Relaxed structures: Imma Zn2SnO4(101) [spinel (111)] on P63mc ZnO(10-10)

2 cells of Zn2SnO4(101) on 4 of ZnO(10-10), with [1-1-1] along [1-21-3]; the film is strained by +3.7% and −1.2% in the plane and −1.0% along its normal. The learned potential PET-MAD placed the film on the substrate, for up to three pairs of terminations. DFT then relaxed up to 6 Å on each side of the interface, with the rest of the substrate held and the rest of the film rigid, and the same atoms of each slab alone.

The interface (144 O, 20 Sn and 104 Zn atoms), relaxed in r2SCAN+rVV10:
268
Lattice="3.232 5.2019 0 -9.6961 5.2019 0 0 0 60.48" pbc="T T F"
O -4.851 3.217 7.745
O -1.619 3.217 7.745
O 1.613 3.217 7.745
O -4.851 8.418 7.745
Zn -8.087 5.027 8.069
Zn -4.855 5.027 8.069
Zn -1.623 5.027 8.069
Zn 1.609 5.027 8.069
Zn -3.235 2.608 8.547
Zn -0.003 2.608 8.547
Zn -6.467 7.81 8.547
Zn -3.235 7.809 8.547
O -0.007 0.644 8.674
O -6.471 5.846 8.674
O -3.239 5.846 8.674
O -0.007 5.846 8.674
O -3.233 3.235 10.503
O -0.001 3.235 10.503
O -6.465 8.436 10.503
O -3.233 8.436 10.503
Zn -6.466 5.194 10.576
Zn -3.233 5.194 10.576
Zn -0.001 5.194 10.576
Zn -6.466 10.396 10.576
Zn -4.849 2.624 11.421
Zn -1.617 2.625 11.421
Zn 1.615 2.624 11.421
Zn -4.849 7.826 11.421
O -8.081 5.846 11.452
O -4.849 5.846 11.452
O -1.617 5.846 11.452
O 1.615 5.846 11.452
O -4.848 3.228 13.307
O -1.616 3.228 13.307
O 1.616 3.228 13.307
Zn -8.08 5.204 13.307
Zn -4.848 5.204 13.307
Zn -1.616 5.204 13.307
Zn 1.616 5.204 13.307
O -4.848 8.43 13.307
O 0 0.627 14.24
Zn -3.232 2.603 14.24
Zn 0 2.603 14.24
O -6.464 5.829 14.24
O -3.232 5.829 14.24
O 0 5.829 14.24
Zn -6.464 7.805 14.24
Zn -3.232 7.805 14.24
Zn 0 0.002 16.105
O -3.232 3.228 16.105
O 0 3.228 16.105
Zn -6.464 5.204 16.105
Zn -3.232 5.204 16.105
Zn 0 5.204 16.105
O -6.464 8.43 16.105
O -3.232 8.43 16.105
Zn -4.848 2.603 17.038
Zn -1.616 2.603 17.038
Zn 1.616 2.603 17.038
O -8.08 5.829 17.038
O -4.848 5.829 17.038
O -1.616 5.829 17.038
O 1.616 5.829 17.038
Zn -4.848 7.805 17.038
O -4.848 3.228 18.905
O -1.616 3.228 18.905
O 1.616 3.228 18.905
Zn -8.08 5.204 18.905
Zn -4.848 5.204 18.905
Zn -1.616 5.204 18.905
Zn 1.616 5.204 18.905
O -4.848 8.43 18.905
O 0 0.627 19.838
Zn -3.232 2.603 19.838
Zn 0 2.603 19.838
O -6.464 5.829 19.838
O -3.232 5.829 19.838
O 0 5.829 19.838
Zn -6.464 7.805 19.838
Zn -3.232 7.805 19.838
Zn 0 0.002 21.704
O -3.232 3.228 21.704
O 0 3.228 21.704
Zn -6.464 5.204 21.704
Zn -3.232 5.204 21.704
Zn 0 5.204 21.704
O -6.464 8.43 21.704
O -3.232 8.43 21.704
Zn -4.848 2.603 22.637
Zn -1.616 2.603 22.637
Zn 1.616 2.603 22.637
O -8.08 5.829 22.637
O -4.848 5.829 22.637
O -1.616 5.829 22.637
O 1.616 5.829 22.637
Zn -4.848 7.805 22.637
O -4.847 3.208 24.524
O -1.608 3.206 24.53
O 1.617 3.196 24.529
Zn -8.082 5.188 24.492
Zn -4.877 5.182 24.474
Zn -1.616 5.18 24.471
Zn 1.644 5.169 24.471
O -4.856 8.414 24.518
O -3.244 5.83 25.32
O 0.017 5.824 25.327
O -0.001 0.599 25.411
O -6.471 5.81 25.403
Zn -3.233 2.582 25.456
Zn 0.004 2.561 25.464
Zn -6.458 7.777 25.473
Zn -3.239 7.796 25.458
Zn 0.035 5.138 27.139
Zn -3.273 5.178 27.145
Zn -6.474 5.195 27.281
O -3.244 8.419 27.346
Zn -6.448 10.361 27.282
O -3.222 3.218 27.367
O -0.007 3.19 27.376
O -6.458 8.394 27.364
O -1.609 5.893 27.851
O -8.085 5.832 28.103
O -4.82 5.836 28.061
O 1.585 5.784 28.076
Zn -1.621 2.534 28.249
Zn -4.865 2.65 28.262
Zn -8.064 7.784 28.284
Zn -4.841 7.815 28.304
Zn -1.602 5.405 29.649
Zn 1.582 5.418 30.012
Zn -4.813 5.506 30.008
Zn -8.069 5.534 30.105
O -1.634 2.24 30.318
O -6.434 4.573 30.256
O -1.594 7.43 30.3
O -8.099 7.513 30.313
O -4.824 7.468 30.325
O -6.463 9.778 30.329
O -3.144 4.69 30.508
O -0.104 4.676 30.565
Sn -3.238 2.933 31.488
Sn 0.004 2.896 31.542
Sn -3.265 8.25 31.521
Sn -6.431 8.219 31.568
Zn -1.628 5.469 32.208
O -4.827 3.767 32.622
O -6.511 6.531 32.641
O 0.021 1.288 32.692
O -1.655 3.629 32.721
O 1.591 3.708 32.665
O -0.095 6.535 32.738
O -3.135 6.574 32.709
O -4.818 8.901 32.674
Zn 1.639 5.61 33.294
Zn -4.882 5.723 33.279
Zn -8.069 7.047 33.841
Zn -1.626 7.453 34.021
Zn -4.882 8.838 34.643
Zn -1.596 3.606 34.765
O -3.348 2.814 35.252
O 0.106 2.811 35.251
O -8.08 5.568 35.279
O -4.852 5.566 35.28
O -1.616 5.568 35.279
O 1.612 5.566 35.28
O -6.58 8.016 35.252
O -3.126 8.013 35.251
Sn -0.002 1.144 36.408
Zn -4.851 3.745 36.406
Zn 1.613 3.745 36.406
Sn -6.466 6.346 36.408
Sn -3.234 6.346 36.408
Sn -0.002 6.346 36.408
O -1.621 1.921 37.536
O -8.081 7.126 37.536
O -4.853 7.123 37.536
O -1.617 7.126 37.536
O -6.356 4.674 37.561
O -3.345 4.678 37.564
O 0.108 4.674 37.561
O -6.577 9.88 37.564
Zn -1.613 3.837 38.149
Zn -4.845 9.039 38.149
Zn -4.852 5.425 38.845
Zn 1.612 5.425 38.845
Zn -8.088 7.015 39.543
Zn -1.624 7.015 39.543
O -0.116 0.975 40.128
O -6.358 6.174 40.126
O -3.348 6.177 40.128
O 0.106 6.174 40.126
O -4.848 3.729 40.155
O -1.62 3.726 40.155
O 1.616 3.729 40.155
O -4.852 8.928 40.155
Zn -1.618 1.906 41.281
Sn -6.466 4.507 41.283
Sn -3.234 4.507 41.284
Sn -0.002 4.507 41.283
Zn -4.851 7.108 41.281
Sn -6.466 9.709 41.284
O -3.124 2.835 42.436
O -0.113 2.839 42.439
O -8.085 5.283 42.412
O -4.849 5.287 42.411
O -1.621 5.283 42.412
O 1.615 5.287 42.411
O -6.356 8.037 42.436
O -3.345 8.04 42.439
Zn -8.077 7.2 43.025
Zn -1.613 7.2 43.025
Zn -1.62 3.586 43.721
Zn -4.852 8.788 43.721
Zn -4.856 5.176 44.419
Zn 1.608 5.176 44.419
O -1.616 1.89 45.03
O -6.58 4.338 45.003
O -3.126 4.334 45.002
O -0.116 4.338 45.003
O -8.084 7.089 45.031
O -4.848 7.091 45.03
O -1.62 7.089 45.031
O -6.358 9.536 45.002
Sn -3.234 2.668 46.159
Sn -0.002 2.668 46.159
Zn -8.083 5.269 46.157
Zn -1.618 5.269 46.157
Sn -6.466 7.87 46.159
Sn -3.234 7.87 46.159
O 0.108 0.996 47.312
O -4.853 3.444 47.287
O -1.617 3.447 47.287
O 1.611 3.444 47.287
O -6.577 6.201 47.315
O -3.124 6.198 47.312
O -0.113 6.201 47.315
O -4.849 8.649 47.287
Zn -4.845 5.361 47.9
Zn 1.619 5.361 47.9
Zn -1.619 6.673 48.554
Zn -8.071 6.998 48.667
Zn -1.539 3.373 49.295
Zn -4.95 8.643 49.277
O -3.293 2.53 49.755
O -3.242 7.686 49.772
O 0.13 2.585 49.871
O -8.036 5.301 49.942
O 1.605 5.369 49.916
O -6.565 7.75 49.867
O -1.67 5.306 50.02
O -4.832 5.356 49.966
Zn -4.913 3.487 50.141
Sn -0.014 0.949 51.108
Sn 0.058 6.178 51.112
Zn 1.589 3.566 51.239
Sn -6.504 6.172 51.159
Sn -3.242 6.18 51.18
O -1.599 7.142 52.036
O -1.62 1.836 52.106
O -8.106 6.949 52.107
O 0.11 4.547 52.222
O -4.851 6.944 52.172
O -6.581 9.668 52.16
O -6.464 4.466 52.317
Zn -1.493 3.677 52.404
Zn -4.953 8.851 52.358
O -3.165 4.594 52.463
Zn -4.796 3.735 52.735

The strained slab of Imma Zn2SnO4(101) [spinel (111)] alone (80 O, 20 Sn and 40 Zn atoms), relaxed in r2SCAN+rVV10:
140
Lattice="3.232 5.2019 0 -9.6961 5.2019 0 0 0 35.84" pbc="T T F"
Zn -1.639 5.38 6.525
O -3.249 4.475 6.766
Zn -4.943 5.343 6.766
Zn 1.701 5.374 6.818
O -6.568 4.501 6.92
O -0.006 4.547 6.857
O -1.613 2.074 6.998
O -4.842 7.194 7.024
O -1.623 7.21 7.021
O -8.066 7.278 7.032
O -6.358 9.756 6.968
Zn -8.061 5.461 7.876
Sn -3.222 2.845 7.979
Sn 0.033 2.853 8.004
Sn -6.454 8.071 8.016
Sn -3.276 8.053 8.001
O -4.799 3.741 9.125
O -1.631 3.611 9.236
O 1.577 3.714 9.21
Zn -1.576 5.472 9.248
O -4.834 8.864 9.19
O 0.105 1.262 9.279
O -6.582 6.452 9.273
O -3.167 6.508 9.369
O -0.012 6.523 9.361
Zn 1.714 5.575 9.871
Zn -4.92 5.665 9.859
Zn -8.077 7.207 10.477
Zn -1.631 7.629 10.594
Zn -4.89 8.868 11.163
Zn -1.6 3.563 11.326
O -3.348 2.814 11.836
O 0.106 2.811 11.834
O -6.58 8.016 11.836
O -3.126 8.013 11.834
O -8.08 5.568 11.863
O -4.852 5.566 11.863
O -1.616 5.568 11.863
O 1.612 5.566 11.863
Sn -0.002 1.144 12.991
Zn -4.851 3.745 12.989
Zn 1.613 3.745 12.989
Sn -6.466 6.346 12.992
Sn -3.234 6.346 12.991
Sn -0.002 6.346 12.992
O -1.621 1.921 14.12
O -6.356 4.674 14.144
O -3.345 4.678 14.147
O 0.108 4.674 14.144
O -8.081 7.126 14.119
O -4.853 7.123 14.12
O -1.617 7.126 14.119
O -6.577 9.88 14.147
Zn -1.613 3.837 14.733
Zn -4.845 9.039 14.733
Zn -4.852 5.425 15.429
Zn 1.612 5.425 15.429
Zn -8.088 7.015 16.127
Zn -1.624 7.015 16.127
O -0.116 0.975 16.711
O -4.848 3.729 16.738
O -1.62 3.726 16.739
O 1.616 3.729 16.738
O -6.358 6.174 16.71
O -3.348 6.177 16.711
O 0.106 6.174 16.71
O -4.852 8.928 16.739
Zn -1.618 1.906 17.865
Sn -6.466 4.507 17.867
Sn -3.234 4.507 17.867
Sn -0.002 4.507 17.867
Zn -4.851 7.108 17.865
Sn -6.466 9.709 17.867
O -3.124 2.835 19.02
O -0.113 2.839 19.023
O -8.085 5.283 18.995
O -4.849 5.287 18.995
O -1.621 5.283 18.995
O 1.615 5.287 18.995
O -6.356 8.037 19.02
O -3.345 8.04 19.023
Zn -8.077 7.2 19.608
Zn -1.613 7.2 19.608
Zn -1.62 3.586 20.304
Zn -4.852 8.788 20.304
Zn -4.856 5.176 21.002
Zn 1.608 5.176 21.002
O -1.616 1.89 21.614
O -6.58 4.338 21.587
O -3.126 4.334 21.585
O -0.116 4.338 21.587
O -8.084 7.089 21.614
O -4.848 7.091 21.614
O -1.62 7.089 21.614
O -6.358 9.536 21.585
Sn -3.234 2.668 22.742
Sn -0.002 2.668 22.742
Zn -8.083 5.269 22.74
Zn -1.618 5.269 22.74
Sn -6.466 7.87 22.742
Sn -3.234 7.87 22.742
O 0.108 0.996 23.895
O -4.853 3.444 23.87
O -1.617 3.447 23.87
O 1.611 3.444 23.87
O -6.577 6.201 23.898
O -3.124 6.198 23.895
O -0.113 6.201 23.898
O -4.849 8.649 23.87
Zn -4.845 5.361 24.483
Zn 1.619 5.361 24.483
Zn -1.619 6.673 25.137
Zn -8.071 6.998 25.251
Zn -1.539 3.373 25.878
Zn -4.95 8.643 25.861
O -3.293 2.53 26.338
O -3.242 7.686 26.355
O 0.13 2.585 26.454
O -8.036 5.301 26.525
O -4.832 5.356 26.549
O 1.605 5.369 26.499
O -6.565 7.75 26.45
O -1.67 5.306 26.604
Zn -4.913 3.487 26.724
Sn -0.014 0.949 27.691
Sn -6.504 6.172 27.742
Sn 0.058 6.178 27.695
Zn 1.589 3.566 27.823
Sn -3.242 6.18 27.763
O -1.599 7.142 28.619
O -1.62 1.836 28.69
O -8.106 6.949 28.69
O -6.581 9.668 28.743
O 0.11 4.547 28.805
O -4.851 6.944 28.756
O -6.464 4.466 28.9
Zn -4.953 8.851 28.942
Zn -1.493 3.677 28.988
O -3.165 4.594 29.047
Zn -4.796 3.735 29.319
